Relaxed structures: I41/amd Sn(110) on P63/mmc CrSb(10-10)

7 cells of Sn(110) on 4 of CrSb(10-10), with [1-10] along [1-210]; the film is strained by +0.8% and −1.3% in the plane and +0.2% along its normal. The learned potential PET-MAD placed the film on the substrate, for up to three pairs of terminations. DFT then relaxed up to 6 Å on each side of the interface, with the rest of the substrate held and the rest of the film rigid, and the same atoms of each slab alone.

The interface (Cr32Sb32Sn42), relaxed in r2SCAN+rVV10:
106
Lattice="-8.3219 0 0 -4.1609 -11.0019 0 0 0 38.4" pbc="T T F"
Sb -8.322 -9.627 6.608
Sb -4.161 -9.627 6.608
Sb -8.322 -4.126 6.608
Sb -4.161 -4.126 6.608
Cr -10.402 -8.251 7.809
Cr -6.241 -8.251 7.809
Cr -6.241 -5.501 7.809
Cr -2.081 -5.501 7.809
Cr -6.241 -2.751 7.809
Cr -2.08 -2.751 7.809
Cr -6.241 0 7.809
Cr -2.08 0 7.809
Sb -8.322 -6.876 9.01
Sb -4.161 -6.876 9.01
Sb -8.322 -1.375 9.01
Sb -4.161 -1.375 9.01
Sb -10.402 -9.627 10.211
Sb -6.241 -9.627 10.211
Sb -6.241 -4.126 10.211
Sb -2.08 -4.126 10.211
Cr -8.322 -8.251 11.412
Cr -4.161 -8.251 11.412
Cr -8.322 -5.501 11.412
Cr -4.161 -5.501 11.412
Cr -8.322 -2.751 11.412
Cr -4.161 -2.751 11.412
Cr -4.161 0 11.412
Cr 0 0 11.412
Sb -10.402 -6.876 12.614
Sb -6.241 -6.876 12.614
Sb -6.241 -1.375 12.614
Sb -2.08 -1.375 12.614
Sb -8.322 -9.627 13.815
Sb -4.161 -9.627 13.815
Sb -8.322 -4.126 13.815
Sb -4.161 -4.126 13.815
Cr -10.408 -10.998 15.017
Cr -6.235 -10.996 15.014
Cr -10.401 -8.249 15.006
Cr -6.244 -8.249 15.014
Cr -10.394 -5.509 15.005
Cr -6.253 -5.508 15.011
Cr -6.249 -2.759 15.019
Cr -2.076 -2.758 15.01
Sb -8.327 -6.892 16.247
Sb -4.159 -6.869 16.202
Sb -8.327 -1.384 16.225
Sb -4.158 -1.371 16.172
Sb -10.415 -9.594 17.416
Sb -6.248 -9.604 17.422
Sb -6.264 -4.164 17.424
Sb -2.072 -4.164 17.403
Cr -8.32 -10.977 18.549
Cr -4.147 -2.783 18.513
Cr -4.177 -10.991 18.609
Cr -4.167 -8.231 18.584
Cr -4.162 -5.508 18.595
Cr -8.356 -2.792 18.635
Cr -8.351 -8.267 18.684
Cr -8.339 -5.513 18.662
Sb -6.208 -1.397 19.626
Sb -6.236 -6.889 19.831
Sb -2.148 -1.373 19.798
Sb -10.445 -6.864 19.909
Sn -3.912 -4.123 21.004
Sn -8.314 -9.711 21.143
Sn -4.212 -9.436 21.063
Sn -8.467 -4.299 21.205
Sn -8.283 -1.332 21.933
Sn -4.863 -1.532 22.258
Sn -5.685 -6.09 22.623
Sn -2.88 -7.26 22.852
Sn -6.172 -9.445 23.257
Sn -8.297 -7.179 23.462
Sn -2.192 -4.346 23.484
Sn -10.481 -10.173 23.648
Sn -6.607 -3.419 23.842
Sn -2.277 -1.358 23.873
Sn -4.354 -10.018 25.727
Sn -4.355 -3.958 25.744
Sn -4.374 -6.98 25.792
Sn -8.619 -5.265 25.796
Sn -8.523 -2.149 25.817
Sn -4.39 -0.773 25.824
Sn -8.455 -8.78 25.933
Sn -6.492 -10.788 27.826
Sn -10.653 -9.216 27.826
Sn -6.492 -7.644 27.826
Sn -2.331 -6.073 27.826
Sn -6.492 -4.501 27.826
Sn -2.331 -2.929 27.826
Sn -6.492 -1.357 27.826
Sn -8.571 -10.011 29.956
Sn -4.41 -8.439 29.956
Sn -8.571 -6.868 29.956
Sn -4.41 -5.296 29.956
Sn -8.571 -3.724 29.956
Sn -4.41 -2.152 29.956
Sn -0.249 -0.581 29.956
Sn -10.652 -10.791 31.933
Sn -6.491 -9.22 31.933
Sn -10.652 -7.648 31.933
Sn -6.491 -6.076 31.933
Sn -2.33 -4.505 31.933
Sn -6.491 -2.933 31.933
Sn -2.33 -1.361 31.933

The strained slab of I41/amd Sn(110) alone (Sn42), relaxed in r2SCAN+rVV10:
42
Lattice="-8.3219 0 0 -4.1609 -11.0019 0 0 0 24" pbc="T T F"
Sn -8.251 -10.703 6.815
Sn -4.09 -9.131 6.814
Sn -8.252 -7.559 6.815
Sn -4.091 -5.987 6.814
Sn -8.252 -4.415 6.815
Sn -4.09 -2.844 6.815
Sn -8.251 -1.272 6.814
Sn -10.529 -10.742 8.737
Sn -6.367 -9.17 8.737
Sn -10.529 -7.598 8.737
Sn -6.367 -6.027 8.737
Sn -2.207 -4.455 8.738
Sn -6.367 -2.883 8.737
Sn -2.206 -1.312 8.738
Sn -4.288 -10.492 10.999
Sn -8.448 -8.921 11
Sn -4.287 -7.349 11
Sn -8.448 -5.778 11
Sn -4.288 -4.205 11
Sn -8.448 -2.634 11
Sn -4.287 -1.062 11
Sn -6.521 -10.801 13.015
Sn -10.681 -9.229 13.015
Sn -6.521 -7.657 13.015
Sn -2.36 -6.086 13.015
Sn -6.521 -4.514 13.015
Sn -2.36 -2.942 13.015
Sn -6.521 -1.371 13.015
Sn -8.6 -10.024 15.146
Sn -4.439 -8.452 15.146
Sn -8.6 -6.881 15.146
Sn -4.439 -5.309 15.146
Sn -8.6 -3.737 15.146
Sn -4.439 -2.166 15.146
Sn -0.278 -0.594 15.146
Sn -10.68 -10.805 17.123
Sn -6.519 -9.233 17.123
Sn -10.68 -7.661 17.123
Sn -6.519 -6.09 17.123
Sn -2.358 -4.518 17.123
Sn -6.519 -2.946 17.123
Sn -2.358 -1.374 17.123
